Relaxed surfaces of NaMg3AlTe5 (P213)

Miller indices refer to the conventional cell with roughly a = 10.8 Å. A slab's termination, or an adsorbate's site, needn't be the most stable one. Unless it was free, the lattice is the bulk crystal's, which may come from another functional.

A (211) slab (12 Al, 36 Mg, 12 Na and 60 Te atoms), relaxed in r2SCAN+rVV10 with the first 68 atoms held:
120
Lattice="15.299 0 0 0 18.7373 0 0 0 30.6049" pbc="T T F"
Te 7.649 1.967 11.741
Na 2.092 10.076 11.68
Mg 7.02 8.357 11.826
Te 0.737 13.277 11.759
Al 1.142 1.095 12.228
Te 6.373 5.724 12.15
Mg 4.455 17.033 12.316
Te 3.088 2.838 12.516
Mg 13.567 4.542 12.615
Te 9.609 9.084 12.607
Te 12.696 16.324 12.836
Mg 12.078 0.311 13.028
Mg 2.336 5.528 12.963
Te 5.081 10.078 12.959
Mg 10.372 11.774 13.034
Te 10.865 5.036 13.293
Te 1.865 17.527 13.262
Mg 5.557 12.802 13.398
Te 14.306 1.967 13.461
Na 9.382 16.322 13.888
Mg 14.695 8.357 13.964
Te 8.258 13.277 14.09
Al 7.649 1.095 14.206
Te 6.393 17.527 14.316
Te 0 5.724 14.362
Al 10.332 7.341 14.437
Te 12.751 11.97 14.359
Mg 1.488 12.802 14.444
Mg 6.416 5.528 14.873
Te 10.128 0.786 15.022
Na 3.825 1.001 15.096
Te 3.825 6.592 15.096
Al 3.825 9.206 15.096
Te 1.346 10.078 15.076
Te 3.825 14.055 15.096
Mg 12.708 14.603 15.081
Na 7.649 10.076 15.303
Te 6.427 2.838 15.747
Te 12.467 8.212 15.669
Mg 1.103 17.033 15.94
Na 9.742 3.83 16.096
Mg 14.669 2.111 16.243
Te 8.387 7.032 16.175
Te 0 14.458 16.158
Al 8.791 13.587 16.645
Te 14.022 18.216 16.567
Mg 12.104 10.787 16.732
Te 10.737 15.329 16.933
Te 1.959 2.838 17.024
Mg 5.917 17.033 17.031
Te 5.047 10.078 17.252
Te 12.731 3.832 17.375
Mg 4.429 12.802 17.445
Mg 9.986 18.02 17.38
Mg 2.722 5.528 17.451
Te 9.515 11.281 17.678
Te 3.216 17.527 17.71
Mg 13.207 6.557 17.815
Te 6.657 14.458 17.877
Na 1.733 10.076 18.304
Mg 7.045 2.111 18.38
Te 0.609 7.032 18.507
Al 0 13.587 18.622
Te 14.042 11.281 18.733
Te 5.102 5.724 18.775
Te 7.649 18.216 18.778
Al 2.683 1.095 18.853
Mg 9.138 6.557 18.861
Te 14.886 11.613 7.767
Mg 14.79 14.198 8.054
Te 2.047 15.33 8.243
Te 12.827 16.077 8.643
Mg 2.548 17.815 9.205
Te 0.557 0.898 9.632
Mg 13.261 18.578 9.558
Na 1.385 4.005 9.817
Te 5.106 18.214 9.769
Te 13.784 5.143 9.901
Mg 13.87 11.829 10.229
Al 2.728 14.17 10.447
Te 11.469 1.563 10.521
Te 2.496 6.912 10.538
Te 11.225 12.674 10.487
Te 8.904 16.092 10.715
Mg 9.311 18.693 10.654
Al 15.277 7.006 10.796
Al 11.355 15.257 10.759
Mg 5.043 1.782 11.047
Na 11.673 7.305 10.99
Te 5.137 14.414 11.075
Na 15.183 16.155 11.144
Te 14.073 9.184 11.414
Mg 8.663 4.442 11.984
Te 9.031 3.838 19.254
Na 11.346 13.418 19.303
Mg 13.992 18.314 19.313
Te 2.49 13.379 19.447
Te 11.532 7.857 19.535
Al 11.469 2.879 19.572
Mg 5.239 8.345 19.589
Te 11.375 0.281 19.654
Te 13.977 15.38 20.018
Na 15.274 3.637 20.103
Te 4.823 1.745 20.162
Mg 9.775 10.097 20.283
Na 1.809 16.454 20.409
Te 0.838 0.653 20.633
Te 7.762 8.302 20.62
Mg 3.954 4.253 20.723
Al 1.201 7.223 21.132
Te 3.052 9.139 21.186
Mg 12.7 6.325 21.508
Mg 1.863 11.566 21.465
Mg 13.601 10.399 21.632
Te 12.635 3.674 21.718
Mg 13.422 13.492 21.925
Te 11.185 11.817 21.989
Te 1.858 4.987 22.191
Te 14.504 8.012 22.646
Te 15.272 12.108 23.25

A (211) slab (20 Al, 60 Mg, 20 Na and 100 Te atoms), relaxed in r2SCAN+rVV10 with the first 68 atoms held:
200
Lattice="15.299 0 0 0 18.7373 0 0 0 39.4378" pbc="T T F"
Na 9.742 3.83 16.096
Mg 14.669 2.111 16.243
Te 8.387 7.032 16.175
Te 0 14.458 16.158
Al 8.791 13.587 16.645
Te 14.022 18.216 16.567
Mg 12.104 10.787 16.732
Te 10.737 15.329 16.933
Te 1.959 2.838 17.024
Mg 5.917 17.033 17.031
Te 5.047 10.078 17.252
Te 12.731 3.832 17.375
Mg 4.429 12.802 17.445
Mg 9.986 18.02 17.38
Mg 2.722 5.528 17.451
Te 9.515 11.281 17.678
Te 3.216 17.527 17.71
Mg 13.207 6.557 17.815
Te 6.657 14.458 17.877
Na 1.733 10.076 18.304
Mg 7.045 2.111 18.38
Te 0.609 7.032 18.507
Al 0 13.587 18.622
Te 14.042 11.281 18.733
Te 5.102 5.724 18.775
Te 7.649 18.216 18.778
Al 2.683 1.095 18.853
Mg 9.138 6.557 18.861
Mg 14.065 18.02 19.289
Te 2.479 13.277 19.438
Te 11.474 0.346 19.512
Al 11.474 2.96 19.512
Te 8.995 3.832 19.492
Te 11.474 7.81 19.512
Mg 5.059 8.357 19.497
Na 11.474 13.492 19.512
Na 0 3.83 19.72
Te 4.817 1.967 20.085
Te 14.077 15.329 20.164
Mg 8.752 10.787 20.357
Na 2.092 16.322 20.513
Te 0.737 0.786 20.592
Te 7.649 8.212 20.574
Mg 7.02 14.603 20.659
Te 6.373 11.97 20.983
Mg 4.455 4.542 21.149
Al 1.142 7.341 21.061
Te 3.088 9.084 21.349
Mg 13.567 10.787 21.447
Te 9.609 15.329 21.44
Te 12.696 3.832 21.669
Mg 2.336 11.774 21.796
Te 5.081 16.324 21.792
Mg 12.078 6.557 21.861
Mg 10.372 18.02 21.867
Te 1.865 5.036 22.094
Te 10.865 11.281 22.126
Mg 5.557 0.311 22.231
Te 14.306 8.212 22.293
Na 9.382 3.83 22.721
Mg 14.695 14.603 22.796
Te 8.258 0.786 22.923
Al 7.649 7.341 23.039
Te 6.393 5.036 23.149
Te 0 11.97 23.195
Te 12.751 18.216 23.191
Mg 1.488 0.311 23.277
Al 10.332 13.587 23.269
Te 14.823 11.766 7.468
Mg 14.746 14.313 7.946
Te 1.957 15.442 8.451
Te 12.804 16.17 8.666
Te 0.641 1.064 9.547
Na 1.385 4.148 9.538
Mg 13.419 18.654 9.549
Te 13.755 5.19 9.655
Te 5.096 18.213 9.734
Mg 13.848 11.72 9.938
Mg 2.451 17.748 9.867
Te 2.427 7.005 10.254
Te 11.235 12.683 10.36
Al 2.673 14.011 10.448
Te 11.542 1.527 10.568
Mg 9.392 18.649 10.587
Al 11.293 15.257 10.692
Te 8.838 16.076 10.686
Na 11.62 7.226 10.841
Te 5.158 14.16 10.912
Al 15.223 6.899 10.983
Te 13.963 9.208 11.201
Na 15.047 15.747 11.237
Mg 5.025 1.629 11.287
Na 1.966 9.834 11.649
Te 7.726 1.887 11.686
Te 0.79 12.862 11.723
Te 6.278 5.778 12.081
Mg 4.789 16.721 12.092
Al 1.143 1.142 12.153
Mg 8.562 4.426 12.22
Mg 13.492 4.35 12.242
Mg 6.995 8.331 12.462
Te 9.622 9.077 12.537
Te 3.039 2.902 12.606
Mg 2.568 5.764 12.693
Te 4.99 10.127 12.923
Mg 10.488 11.829 12.896
Te 12.552 16.233 12.856
Te 1.954 17.457 12.898
Mg 12.13 0.26 13.052
Te 10.93 5.057 13.307
Te 14.337 1.974 13.44
Mg 5.575 12.87 13.388
Te 15.213 6.131 13.565
Mg 14.365 8.994 13.901
Na 9.32 16.213 13.891
Te 8.295 13.178 14.064
Al 7.692 1.063 14.212
Te 12.813 11.917 14.312
Te 6.319 17.575 14.276
Al 10.31 7.382 14.449
Mg 1.518 12.824 14.493
Te 10.162 0.775 14.972
Mg 6.299 5.589 14.983
Te 3.72 6.63 15.049
Te 3.846 14.128 15.034
Al 3.8 9.254 15.13
Te 1.331 10.117 15.099
Mg 12.713 14.557 15.147
Na 3.877 1.023 15.316
Na 7.668 10.203 15.521
Te 6.496 2.868 15.669
Te 12.434 8.185 15.672
Mg 1.1 17.008 15.981
Te 3.822 1.617 23.842
Te 10.136 7.033 23.788
Mg 6.424 11.788 23.792
Te 1.357 16.324 23.771
Te 3.812 12.836 23.893
Al 3.826 15.437 23.93
Mg 12.659 2.101 23.991
Na 3.917 7.195 24.134
Na 7.664 16.289 24.252
Te 6.427 9.095 24.549
Te 12.481 14.454 24.463
Mg 1.059 4.589 24.849
Te 15.289 1.979 24.908
Te 8.419 13.294 25.014
Na 9.632 10.056 25.145
Mg 14.656 8.399 25.183
Te 13.922 5.741 25.26
Al 8.699 1.116 25.525
Te 10.601 2.945 25.634
Mg 12.264 17.014 25.627
Te 1.991 9.063 25.823
Mg 5.951 4.3 25.926
Te 5.024 16.373 26.027
Mg 4.468 0.394 26.219
Te 12.617 10.023 26.158
Mg 2.681 11.763 26.31
Mg 10.111 5.718 26.361
Te 9.636 17.525 26.366
Te 3.246 5.037 26.469
Mg 13.198 12.693 26.568
Te 6.718 1.792 27.023
Na 1.806 16.03 27.003
Al 15.279 1.081 27.386
Te 7.625 5.787 27.391
Mg 6.888 8.402 27.36
Te 0.532 13.193 27.35
Te 5.179 12.035 27.482
Te 14.279 17.401 27.595
Al 2.671 7.33 27.748
Mg 13.918 5.802 28.017
Mg 8.844 12.9 27.981
Na 11.141 1.122 28.126
Te 2.493 0.994 28.195
Te 8.936 10.119 28.252
Te 11.432 14.04 28.28
Mg 5.229 14.663 28.367
Al 11.425 9.207 28.454
Te 13.884 2.873 28.71
Te 11.38 6.596 28.66
Na 0.013 9.899 29.025
Mg 9.806 16.359 28.978
Te 4.752 8.001 29.143
Na 1.77 3.955 29.163
Te 0.744 6.858 29.409
Mg 4.042 10.606 29.494
Te 7.654 14.792 29.61
Te 3.012 15.417 29.939
Al 1.181 13.494 29.956
Mg 1.769 17.842 30.088
Mg 12.661 12.659 30.301
Mg 13.626 16.671 30.473
Te 12.649 10.012 30.562
Mg 13.422 1.012 30.663
Te 11.193 18.086 30.703
Te 1.957 11.292 31.007
Te 14.495 14.275 31.484
Te 0.006 18.426 32.004
